Relaxed point defects in PtAl2 (Fm-3m)

Each is one defect in a periodic cell, named by the atoms that it adds and removes. Nearby atoms may have rearranged, and its site needn't be the most stable one. Unless it was free, the lattice is the bulk crystal's, which may come from another functional.

One Al vacancy (Al31Pt16), relaxed in r2SCAN:
47
Lattice="-5.9042 5.9042 -5.9042 5.9042 5.9042 -5.9042 5.9042 -5.9042 -5.9042" pbc="T T T"
Al 4.44 4.44 -16.213
Pt 5.886 2.943 -14.742
Pt 2.943 5.886 -14.742
Al 7.357 4.44 -13.296
Al 4.44 7.357 -13.296
Al 4.39 4.39 -13.246
Pt 0.015 0.015 -11.793
Pt 2.937 2.937 -11.793
Pt 5.886 5.886 -11.8
Al 4.435 1.476 -10.332
Al 7.38 1.476 -10.332
Al 10.325 1.476 -10.332
Al 1.476 4.435 -10.332
Al 4.416 4.416 -10.309
Al 1.476 7.38 -10.332
Al 1.476 10.325 -10.332
Pt 5.886 -2.934 -8.865
Pt 2.937 0.015 -8.871
Pt 0.015 2.937 -8.871
Pt -2.934 5.886 -8.865
Pt 5.913 2.97 -8.838
Pt 2.97 5.913 -8.838
Al 4.44 -4.404 -7.368
Al 7.357 -1.488 -7.368
Al 4.39 -1.438 -7.419
Al 1.476 1.476 -7.373
Al 4.416 1.5 -7.392
Al 7.38 1.476 -7.38
Al -4.404 4.44 -7.368
Al -1.438 4.39 -7.419
Al 1.5 4.416 -7.392
Al -1.488 7.357 -7.368
Al 1.476 7.38 -7.38
Al 4.467 4.467 -7.342
Pt 2.943 -2.934 -5.922
Pt 5.886 0.009 -5.922
Pt -2.934 2.943 -5.922
Pt 2.97 2.97 -5.895
Pt 0.009 5.886 -5.922
Al 4.44 -1.488 -4.452
Al -1.488 4.44 -4.452
Al 1.476 -1.476 -4.428
Al -1.476 1.476 -4.428
Al 1.476 1.476 -4.428
Al 4.428 1.476 -4.428
Al 1.476 4.428 -4.428
Al 1.476 1.476 -1.483
